Relaxed structures from a DFT study of Au on Ge's site in Ge (Fd-3m)

They can include metastable forms and reference structures, such as a clean host or a free molecule. Learned potentials proposed many of the starting structures, and made any amorphous part.

A periodic cell (AuGe215, charge +1), relaxed in HSE06:
216
Lattice="-16.9712 0.0001 0 -0.0001 16.9732 0 0 0 -16.9735" pbc="T T T"
Ge -16.266 0.705 -16.268
Ge -10.607 0.719 -16.262
Ge -4.941 0.703 -16.267
Ge -13.444 3.541 -16.267
Ge -7.778 3.525 -16.262
Ge -2.119 3.538 -16.268
Ge -4.984 6.345 -16.255
Ge -16.268 6.384 -16.276
Ge -10.596 6.354 -16.264
Ge -13.393 9.182 -16.254
Ge -7.788 9.192 -16.264
Ge -2.248 9.234 -16.305
Ge -16.137 11.984 -16.306
Ge -10.598 12.025 -16.264
Ge -4.992 12.035 -16.254
Ge -2.118 14.833 -16.276
Ge -13.402 14.873 -16.255
Ge -7.79 14.863 -16.264
Ge -12.032 2.125 -14.851
Ge -6.354 2.119 -14.851
Ge -0.707 2.122 -14.853
Ge -14.857 4.962 -14.853
Ge -3.534 4.955 -14.857
Ge -0.723 7.845 -14.917
Ge -0.692 13.372 -14.917
Ge -14.851 16.262 -14.857
Ge -3.529 16.255 -14.853
Ge -9.188 4.939 -14.847
Ge -11.995 7.765 -14.837
Ge -6.38 7.776 -14.848
Ge -14.793 10.595 -14.831
Ge -9.193 10.608 -14.846
Ge -3.593 10.621 -14.83
Ge -12.005 13.441 -14.848
Ge -6.391 13.452 -14.837
Ge -9.197 16.278 -14.847
Ge -2.124 6.395 -13.467
Ge -16.268 9.204 -13.456
Ge -2.118 12.013 -13.456
Ge -16.262 14.822 -13.467
Ge -13.441 0.707 -13.434
Ge -7.773 0.711 -13.435
Ge -2.118 0.702 -13.441
Ge -16.267 3.541 -13.441
Ge -10.612 3.533 -13.435
Ge -4.944 3.536 -13.435
Ge -13.436 6.366 -13.438
Ge -7.785 6.356 -13.428
Ge -10.596 9.192 -13.426
Ge -4.984 9.183 -13.416
Ge -13.402 12.034 -13.417
Ge -7.79 12.025 -13.426
Ge -10.601 14.861 -13.428
Ge -4.95 14.851 -13.438
Ge -14.855 2.124 -12.023
Ge -9.193 2.122 -12.023
Ge -3.531 2.119 -12.023
Ge -12.024 4.949 -12.021
Ge -6.359 4.949 -12.021
Ge -0.708 4.967 -12.039
Ge -14.857 7.781 -12.034
Ge -9.189 7.775 -12.012
Ge -3.535 7.785 -12.027
Ge -12.008 10.601 -12.009
Ge -6.378 10.616 -12.009
Ge -0.707 10.608 -12.03
Ge -14.851 13.432 -12.028
Ge -9.197 13.442 -12.011
Ge -3.529 13.436 -12.034
Ge -0.706 16.249 -12.039
Ge -12.026 16.268 -12.021
Ge -6.361 16.268 -12.021
Ge -16.265 0.701 -10.615
Ge -10.607 0.708 -10.608
Ge -4.948 0.709 -10.607
Ge -13.438 3.535 -10.607
Ge -7.779 3.536 -10.608
Ge -2.121 3.543 -10.615
Ge -16.267 6.369 -10.613
Ge -10.612 6.363 -10.605
Ge -4.944 6.362 -10.608
Ge -13.444 9.195 -10.613
Ge -7.778 9.19 -10.597
Ge -2.119 9.196 -10.611
Ge -16.267 12.021 -10.611
Ge -10.608 12.027 -10.597
Ge -4.941 12.022 -10.613
Ge -2.118 14.848 -10.613
Ge -13.441 14.854 -10.608
Ge -7.773 14.854 -10.605
Ge -12.022 2.122 -9.194
Ge -6.364 2.122 -9.194
Ge -0.707 2.122 -9.194
Ge -14.855 4.951 -9.196
Ge -9.193 4.951 -9.194
Ge -3.531 4.951 -9.192
Ge -12.032 7.779 -9.197
Ge -6.354 7.779 -9.191
Ge -0.707 7.781 -9.194
Ge -14.854 10.609 -9.194
Ge -9.193 10.608 -9.194
Ge -3.532 10.608 -9.194
Ge -12.032 13.438 -9.191
Ge -6.354 13.438 -9.197
Ge -0.707 13.436 -9.194
Ge -14.855 16.266 -9.192
Ge -9.193 16.266 -9.194
Ge -3.531 16.266 -9.196
Ge -13.438 0.709 -7.781
Ge -7.779 0.708 -7.78
Ge -2.121 0.701 -7.773
Ge -16.265 3.543 -7.773
Ge -10.607 3.536 -7.78
Ge -4.948 3.535 -7.781
Ge -13.441 6.363 -7.779
Ge -7.773 6.363 -7.783
Ge -2.118 6.369 -7.775
Ge -16.267 9.196 -7.777
Ge -10.608 9.19 -7.79
Ge -4.941 9.195 -7.775
Ge -13.444 12.022 -7.775
Ge -7.778 12.027 -7.791
Ge -2.119 12.021 -7.777
Ge -16.267 14.848 -7.775
Ge -10.612 14.854 -7.783
Ge -4.944 14.854 -7.779
Ge -14.855 2.12 -6.365
Ge -9.193 2.122 -6.365
Ge -3.531 2.124 -6.365
Ge -12.026 4.949 -6.367
Ge -6.361 4.949 -6.367
Ge -14.851 7.786 -6.36
Ge -9.197 7.775 -6.376
Ge -3.529 7.781 -6.354
Ge -12.008 10.616 -6.379
Ge -6.378 10.601 -6.379
Ge -0.707 10.608 -6.358
Ge -14.857 13.436 -6.354
Ge -9.188 13.442 -6.376
Ge -3.534 13.432 -6.36
Ge -12.025 16.268 -6.367
Ge -6.359 16.268 -6.367
Ge -0.706 4.967 -6.348
Ge -0.708 16.249 -6.348
Ge -10.612 0.711 -4.953
Ge -4.944 0.707 -4.953
Ge -13.441 3.536 -4.953
Ge -7.773 3.533 -4.953
Ge -10.601 6.356 -4.959
Ge -13.402 9.183 -4.971
Ge -7.79 9.192 -4.962
Ge -10.596 12.025 -4.962
Ge -4.983 12.034 -4.971
Ge -7.785 14.861 -4.959
Ge -16.267 0.703 -4.947
Ge -2.118 3.541 -4.947
Ge -16.262 6.395 -4.921
Ge -4.95 6.366 -4.949
Ge -2.118 9.204 -4.932
Ge -16.267 12.013 -4.932
Ge -2.124 14.822 -4.921
Ge -13.436 14.851 -4.949
Ge -6.391 7.765 -3.55
Ge -14.793 10.622 -3.557
Ge -3.593 10.595 -3.557
Ge -11.995 13.452 -3.55
Ge -12.031 2.119 -3.537
Ge -6.354 2.125 -3.537
Ge -0.707 2.122 -3.535
Ge -9.197 4.939 -3.54
Ge -14.851 4.955 -3.53
Ge -3.528 4.962 -3.535
Ge -12.005 7.776 -3.54
Ge -0.692 7.845 -3.471
Ge -9.193 10.609 -3.542
Ge -6.38 13.441 -3.54
Ge -0.722 13.372 -3.47
Ge -14.857 16.256 -3.535
Ge -9.189 16.278 -3.54
Ge -3.534 16.262 -3.53
Ge -13.444 0.703 -2.121
Ge -7.778 0.718 -2.126
Ge -2.119 0.705 -2.12
Ge -16.266 3.539 -2.12
Ge -10.607 3.525 -2.126
Ge -4.941 3.541 -2.121
Ge -13.402 6.345 -2.132
Ge -7.789 6.354 -2.124
Ge -2.118 6.384 -2.111
Ge -16.138 9.233 -2.083
Ge -10.598 9.192 -2.124
Ge -4.992 9.182 -2.134
Ge -13.393 12.035 -2.134
Ge -7.788 12.025 -2.124
Ge -2.248 11.984 -2.083
Ge -16.268 14.833 -2.111
Ge -10.596 14.863 -2.124
Ge -4.983 14.872 -2.132
Ge -14.854 2.122 -0.707
Ge -9.193 2.122 -0.707
Ge -3.532 2.122 -0.707
Ge -12.008 4.937 -0.7
Ge -6.378 4.937 -0.714
Ge -0.707 4.958 -0.707
Ge -14.793 7.759 -0.694
Ge -9.193 7.773 -0.707
Ge -3.593 7.759 -0.72
Ge -12.004 10.608 -0.707
Ge -6.381 10.608 -0.707
Au -0.707 10.608 -0.707
Ge -9.193 13.444 -0.707
Ge -14.792 13.459 -0.721
Ge -3.592 13.458 -0.693
Ge -12.008 16.28 -0.715
Ge -6.378 16.28 -0.7
Ge -0.707 16.259 -0.707

A periodic cell (AuGe215, net moment 1 μB), relaxed in HSE06:
216
Lattice="-16.9712 0.0001 0 -0.0001 16.9732 0 0 0 -16.9735" pbc="T T T"
Ge -2.221 9.177 -16.362
Ge -16.164 12.041 -16.362
Ge -16.265 0.707 -16.266
Ge -10.6 0.72 -16.261
Ge -4.946 0.707 -16.265
Ge -13.439 3.536 -16.265
Ge -7.785 3.523 -16.261
Ge -2.12 3.536 -16.266
Ge -4.996 6.325 -16.256
Ge -16.261 6.369 -16.27
Ge -10.599 6.359 -16.263
Ge -13.408 9.184 -16.258
Ge -7.784 9.193 -16.264
Ge -10.601 12.024 -16.264
Ge -4.977 12.033 -16.258
Ge -2.124 14.848 -16.269
Ge -13.389 14.892 -16.256
Ge -7.786 14.858 -16.263
Ge -3.537 4.95 -14.853
Ge -0.732 7.823 -14.92
Ge -14.833 10.62 -14.877
Ge -3.553 10.597 -14.877
Ge -0.682 13.394 -14.92
Ge -14.848 16.267 -14.853
Ge -12.027 2.123 -14.849
Ge -6.359 2.121 -14.849
Ge -0.707 2.122 -14.85
Ge -9.19 4.945 -14.847
Ge -14.854 4.951 -14.848
Ge -12.003 7.774 -14.84
Ge -6.376 7.775 -14.848
Ge -9.193 10.608 -14.846
Ge -12.01 13.442 -14.848
Ge -6.383 13.443 -14.84
Ge -9.196 16.272 -14.847
Ge -3.531 16.266 -14.848
Ge -2.119 6.384 -13.463
Ge -16.275 9.209 -13.481
Ge -2.111 12.008 -13.481
Ge -16.267 14.833 -13.463
Ge -13.439 0.709 -13.431
Ge -7.774 0.708 -13.435
Ge -2.12 0.708 -13.434
Ge -16.266 3.536 -13.434
Ge -10.611 3.536 -13.435
Ge -4.946 3.535 -13.431
Ge -13.437 6.367 -13.439
Ge -7.783 6.361 -13.428
Ge -10.599 9.193 -13.426
Ge -4.962 9.192 -13.438
Ge -13.423 12.024 -13.438
Ge -7.787 12.024 -13.426
Ge -4.949 14.85 -13.439
Ge -10.602 14.856 -13.428
Ge -14.853 2.122 -12.016
Ge -9.193 2.122 -12.024
Ge -3.533 2.122 -12.016
Ge -12.025 4.952 -12.021
Ge -6.36 4.952 -12.019
Ge -0.71 4.962 -12.034
Ge -14.864 7.791 -12.047
Ge -9.189 7.778 -12.01
Ge -3.532 7.785 -12.034
Ge -12.018 10.607 -12.018
Ge -6.368 10.61 -12.018
Ge -0.707 10.608 -12.042
Ge -14.853 13.432 -12.034
Ge -9.197 13.439 -12.01
Ge -3.522 13.426 -12.047
Ge -12.026 16.265 -12.019
Ge -6.361 16.265 -12.021
Ge -0.705 16.255 -12.034
Ge -16.265 0.7 -10.608
Ge -10.607 0.708 -10.608
Ge -4.948 0.705 -10.605
Ge -13.438 3.538 -10.605
Ge -7.778 3.536 -10.608
Ge -2.12 3.544 -10.608
Ge -16.268 6.376 -10.618
Ge -10.612 6.365 -10.604
Ge -4.943 6.368 -10.61
Ge -13.448 9.196 -10.618
Ge -7.774 9.192 -10.599
Ge -2.118 9.198 -10.616
Ge -16.268 12.019 -10.616
Ge -10.612 12.025 -10.599
Ge -4.937 12.02 -10.618
Ge -13.443 14.849 -10.61
Ge -2.118 14.841 -10.618
Ge -7.773 14.852 -10.604
Ge -12.022 2.122 -9.194
Ge -6.364 2.122 -9.194
Ge -0.707 2.122 -9.194
Ge -14.855 4.959 -9.199
Ge -9.193 4.951 -9.194
Ge -3.53 4.958 -9.189
Ge -12.034 7.782 -9.199
Ge -6.352 7.782 -9.189
Ge -0.707 7.785 -9.194
Ge -14.857 10.609 -9.194
Ge -9.193 10.608 -9.194
Ge -3.529 10.608 -9.194
Ge -12.034 13.435 -9.189
Ge -6.352 13.435 -9.199
Ge -0.707 13.432 -9.194
Ge -14.855 16.259 -9.189
Ge -9.193 16.266 -9.194
Ge -3.531 16.258 -9.199
Ge -13.438 0.705 -7.783
Ge -7.778 0.708 -7.779
Ge -2.12 0.699 -7.779
Ge -16.265 3.544 -7.779
Ge -10.607 3.536 -7.779
Ge -4.948 3.538 -7.783
Ge -13.443 6.368 -7.777
Ge -7.773 6.365 -7.784
Ge -2.118 6.375 -7.77
Ge -16.268 9.198 -7.772
Ge -10.612 9.192 -7.788
Ge -4.938 9.196 -7.77
Ge -13.448 12.021 -7.77
Ge -7.773 12.024 -7.788
Ge -2.118 12.019 -7.772
Ge -16.268 14.842 -7.77
Ge -4.943 14.849 -7.777
Ge -10.612 14.852 -7.784
Ge -14.853 2.122 -6.372
Ge -9.193 2.122 -6.364
Ge -3.533 2.121 -6.371
Ge -12.026 4.952 -6.368
Ge -6.361 4.952 -6.367
Ge -0.705 4.962 -6.354
Ge -14.853 7.785 -6.354
Ge -9.197 7.778 -6.378
Ge -12.018 10.61 -6.369
Ge -6.368 10.607 -6.369
Ge -9.189 13.439 -6.378
Ge -3.532 13.432 -6.354
Ge -12.025 16.265 -6.367
Ge -6.36 16.265 -6.368
Ge -0.709 16.255 -6.354
Ge -3.522 7.791 -6.341
Ge -0.707 10.608 -6.346
Ge -14.864 13.426 -6.341
Ge -16.265 0.708 -4.954
Ge -10.611 0.708 -4.953
Ge -4.946 0.709 -4.956
Ge -13.439 3.535 -4.956
Ge -7.774 3.536 -4.953
Ge -2.12 3.536 -4.954
Ge -10.602 6.361 -4.96
Ge -7.787 9.193 -4.962
Ge -10.599 12.024 -4.962
Ge -7.783 14.856 -4.96
Ge -16.267 6.384 -4.924
Ge -4.949 6.367 -4.949
Ge -13.423 9.193 -4.949
Ge -2.111 9.208 -4.907
Ge -16.275 12.009 -4.907
Ge -4.962 12.024 -4.949
Ge -2.119 14.833 -4.924
Ge -13.437 14.85 -4.949
Ge -12.027 2.121 -3.539
Ge -6.359 2.122 -3.539
Ge -0.707 2.122 -3.538
Ge -14.848 4.95 -3.534
Ge -9.196 4.945 -3.541
Ge -3.531 4.951 -3.539
Ge -12.01 7.775 -3.54
Ge -6.383 7.773 -3.548
Ge -0.683 7.823 -3.468
Ge -14.833 10.597 -3.51
Ge -9.193 10.608 -3.542
Ge -3.553 10.62 -3.51
Ge -12.003 13.444 -3.548
Ge -6.376 13.442 -3.54
Ge -0.732 13.394 -3.468
Ge -14.854 16.266 -3.539
Ge -9.19 16.272 -3.541
Ge -3.538 16.267 -3.534
Ge -13.439 0.708 -2.123
Ge -7.785 0.72 -2.126
Ge -2.12 0.707 -2.122
Ge -16.265 3.536 -2.122
Ge -10.6 3.524 -2.126
Ge -4.947 3.536 -2.123
Ge -13.389 6.325 -2.131
Ge -7.786 6.359 -2.124
Ge -2.124 6.369 -2.118
Ge -10.601 9.193 -2.124
Ge -4.977 9.184 -2.13
Ge -13.408 12.033 -2.13
Ge -7.784 12.024 -2.124
Ge -16.261 14.849 -2.118
Ge -10.599 14.858 -2.124
Ge -4.996 14.891 -2.131
Ge -16.165 9.177 -2.026
Ge -2.221 12.04 -2.026
Ge -14.852 2.122 -0.707
Ge -9.193 2.122 -0.707
Ge -3.534 2.122 -0.707
Ge -11.998 4.927 -0.7
Ge -6.388 4.927 -0.714
Ge -0.707 4.953 -0.707
Ge -14.774 7.721 -0.694
Ge -3.613 7.721 -0.721
Ge -9.193 7.776 -0.707
Ge -12.011 10.609 -0.707
Ge -6.374 10.608 -0.707
Au -0.707 10.608 -0.706
Ge -9.193 13.441 -0.707
Ge -14.773 13.496 -0.721
Ge -3.612 13.496 -0.694
Ge -11.998 16.29 -0.714
Ge -6.388 16.29 -0.7
Ge -0.707 16.264 -0.707

A periodic cell (AuGe215, charge -2, net moment 1 μB), relaxed in HSE06:
216
Lattice="-16.9712 0.0001 0 -0.0001 16.9732 0 0 0 -16.9735" pbc="T T T"
Ge -2.147 9.168 -16.359
Ge -16.238 12.049 -16.359
Ge -16.265 0.704 -16.266
Ge -10.595 0.719 -16.264
Ge -4.95 0.708 -16.264
Ge -13.436 3.536 -16.264
Ge -7.79 3.524 -16.264
Ge -2.12 3.54 -16.266
Ge -4.989 6.326 -16.267
Ge -16.261 6.377 -16.267
Ge -10.607 6.365 -16.264
Ge -13.448 9.191 -16.267
Ge -7.775 9.195 -16.266
Ge -10.61 12.022 -16.266
Ge -4.938 12.026 -16.267
Ge -2.124 14.839 -16.267
Ge -13.396 14.891 -16.267
Ge -7.779 14.851 -16.264
Ge -0.707 2.122 -14.85
Ge -14.858 4.953 -14.854
Ge -12.023 7.787 -14.854
Ge -0.753 7.792 -14.89
Ge -9.193 10.608 -14.85
Ge -3.523 10.563 -14.891
Ge -14.863 10.654 -14.891
Ge -6.362 13.43 -14.854
Ge -0.662 13.424 -14.891
Ge -3.528 16.264 -14.854
Ge -12.023 2.122 -14.849
Ge -6.363 2.122 -14.849
Ge -9.193 4.952 -14.849
Ge -3.539 4.95 -14.848
Ge -6.365 7.776 -14.848
Ge -12.021 13.441 -14.848
Ge -14.846 16.267 -14.848
Ge -9.193 16.265 -14.849
Ge -16.276 9.206 -13.492
Ge -2.109 12.011 -13.493
Ge -13.437 0.709 -13.433
Ge -7.776 0.705 -13.437
Ge -2.122 0.708 -13.432
Ge -16.264 3.535 -13.432
Ge -10.61 3.539 -13.437
Ge -4.948 3.535 -13.433
Ge -13.44 6.37 -13.442
Ge -7.78 6.367 -13.433
Ge -2.11 6.361 -13.44
Ge -10.606 9.194 -13.432
Ge -4.953 9.205 -13.44
Ge -13.432 12.012 -13.44
Ge -7.779 12.023 -13.432
Ge -10.606 14.85 -13.433
Ge -4.946 14.847 -13.442
Ge -16.275 14.855 -13.44
Ge -14.868 7.798 -12.051
Ge -3.518 13.419 -12.051
Ge -14.851 2.121 -12.017
Ge -9.193 2.122 -12.024
Ge -3.535 2.123 -12.017
Ge -0.712 4.946 -12.017
Ge -12.026 4.955 -12.024
Ge -6.361 4.953 -12.021
Ge -9.192 7.78 -12.017
Ge -3.534 7.781 -12.035
Ge -12.017 10.613 -12.017
Ge -6.369 10.604 -12.017
Ge -0.707 10.608 -12.049
Ge -14.851 13.436 -12.035
Ge -9.194 13.437 -12.017
Ge -12.024 16.264 -12.021
Ge -6.36 16.262 -12.024
Ge -0.703 16.27 -12.018
Ge -16.265 0.707 -10.6
Ge -10.608 0.707 -10.609
Ge -4.948 0.703 -10.607
Ge -13.437 3.54 -10.607
Ge -7.778 3.537 -10.609
Ge -2.121 3.537 -10.6
Ge -16.266 6.375 -10.618
Ge -10.611 6.367 -10.607
Ge -4.944 6.371 -10.611
Ge -13.446 9.196 -10.618
Ge -7.778 9.195 -10.6
Ge -2.118 9.198 -10.62
Ge -16.268 12.019 -10.62
Ge -10.608 12.022 -10.6
Ge -4.94 12.021 -10.618
Ge -13.441 14.846 -10.611
Ge -2.12 14.842 -10.618
Ge -7.775 14.85 -10.607
Ge -12.023 2.122 -9.194
Ge -6.363 2.122 -9.194
Ge -0.707 2.122 -9.194
Ge -14.853 4.96 -9.198
Ge -9.193 4.952 -9.194
Ge -3.533 4.96 -9.189
Ge -12.03 7.783 -9.198
Ge -6.355 7.783 -9.189
Ge -0.707 7.786 -9.194
Ge -14.857 10.609 -9.194
Ge -9.193 10.608 -9.194
Ge -3.529 10.608 -9.194
Ge -12.03 13.434 -9.189
Ge -6.355 13.434 -9.199
Ge -0.707 13.431 -9.194
Ge -14.853 16.257 -9.189
Ge -9.193 16.265 -9.194
Ge -3.533 16.257 -9.198
Ge -13.437 0.704 -7.781
Ge -7.778 0.707 -7.779
Ge -2.121 0.707 -7.788
Ge -16.265 3.537 -7.788
Ge -10.608 3.537 -7.779
Ge -4.948 3.54 -7.781
Ge -13.441 6.371 -7.777
Ge -7.775 6.367 -7.781
Ge -2.12 6.375 -7.77
Ge -16.268 9.198 -7.768
Ge -10.608 9.195 -7.787
Ge -4.94 9.196 -7.77
Ge -13.446 12.021 -7.77
Ge -7.778 12.022 -7.788
Ge -2.118 12.019 -7.768
Ge -16.266 14.842 -7.77
Ge -4.944 14.846 -7.777
Ge -10.611 14.85 -7.781
Ge -14.851 2.123 -6.371
Ge -9.193 2.122 -6.363
Ge -3.535 2.121 -6.371
Ge -0.702 4.946 -6.37
Ge -12.024 4.954 -6.367
Ge -6.36 4.955 -6.363
Ge -14.851 7.781 -6.353
Ge -9.194 7.78 -6.371
Ge -12.017 10.604 -6.37
Ge -6.369 10.613 -6.37
Ge -9.192 13.437 -6.371
Ge -3.534 13.436 -6.353
Ge -12.026 16.262 -6.363
Ge -6.362 16.263 -6.367
Ge -0.712 16.271 -6.37
Ge -3.517 7.798 -6.337
Ge -0.707 10.608 -6.339
Ge -14.868 13.419 -6.337
Ge -16.264 0.708 -4.955
Ge -10.61 0.705 -4.951
Ge -4.948 0.709 -4.954
Ge -13.437 3.535 -4.954
Ge -7.776 3.539 -4.951
Ge -2.122 3.535 -4.955
Ge -10.606 6.367 -4.954
Ge -7.779 9.194 -4.955
Ge -10.606 12.023 -4.955
Ge -7.78 14.85 -4.954
Ge -16.275 6.362 -4.947
Ge -4.946 6.37 -4.946
Ge -13.432 9.205 -4.948
Ge -2.109 9.206 -4.895
Ge -16.276 12.011 -4.895
Ge -4.954 12.012 -4.948
Ge -13.44 14.847 -4.946
Ge -2.11 14.855 -4.948
Ge -12.023 2.122 -3.539
Ge -6.363 2.122 -3.539
Ge -0.707 2.122 -3.537
Ge -14.846 4.951 -3.539
Ge -9.193 4.952 -3.539
Ge -3.528 4.953 -3.533
Ge -12.021 7.776 -3.539
Ge -6.362 7.787 -3.533
Ge -0.662 7.793 -3.497
Ge -14.863 10.563 -3.497
Ge -9.193 10.608 -3.537
Ge -3.523 10.654 -3.497
Ge -12.023 13.43 -3.534
Ge -6.364 13.441 -3.539
Ge -0.753 13.425 -3.497
Ge -14.858 16.264 -3.534
Ge -9.193 16.265 -3.539
Ge -3.539 16.266 -3.539
Ge -13.436 0.708 -2.123
Ge -7.79 0.719 -2.124
Ge -2.12 0.704 -2.121
Ge -16.265 3.54 -2.121
Ge -10.595 3.525 -2.124
Ge -4.95 3.536 -2.123
Ge -13.396 6.326 -2.12
Ge -7.779 6.366 -2.123
Ge -2.124 6.377 -2.121
Ge -10.61 9.195 -2.121
Ge -4.938 9.191 -2.121
Ge -13.448 12.026 -2.121
Ge -7.775 12.022 -2.121
Ge -16.261 14.84 -2.121
Ge -10.607 14.852 -2.123
Ge -4.989 14.891 -2.12
Ge -16.238 9.168 -2.029
Ge -2.148 12.05 -2.029
Ge -14.851 2.122 -0.707
Ge -9.193 2.122 -0.707
Ge -3.534 2.122 -0.707
Ge -11.996 4.926 -0.706
Ge -6.389 4.926 -0.708
Ge -0.707 4.959 -0.707
Ge -14.801 7.731 -0.727
Ge -3.584 7.731 -0.686
Ge -9.193 7.781 -0.707
Ge -12.03 10.609 -0.707
Ge -6.356 10.608 -0.707
Au -0.707 10.609 -0.707
Ge -9.193 13.436 -0.707
Ge -14.801 13.486 -0.687
Ge -3.584 13.486 -0.728
Ge -11.996 16.291 -0.708
Ge -6.389 16.291 -0.706
Ge -0.707 16.258 -0.707
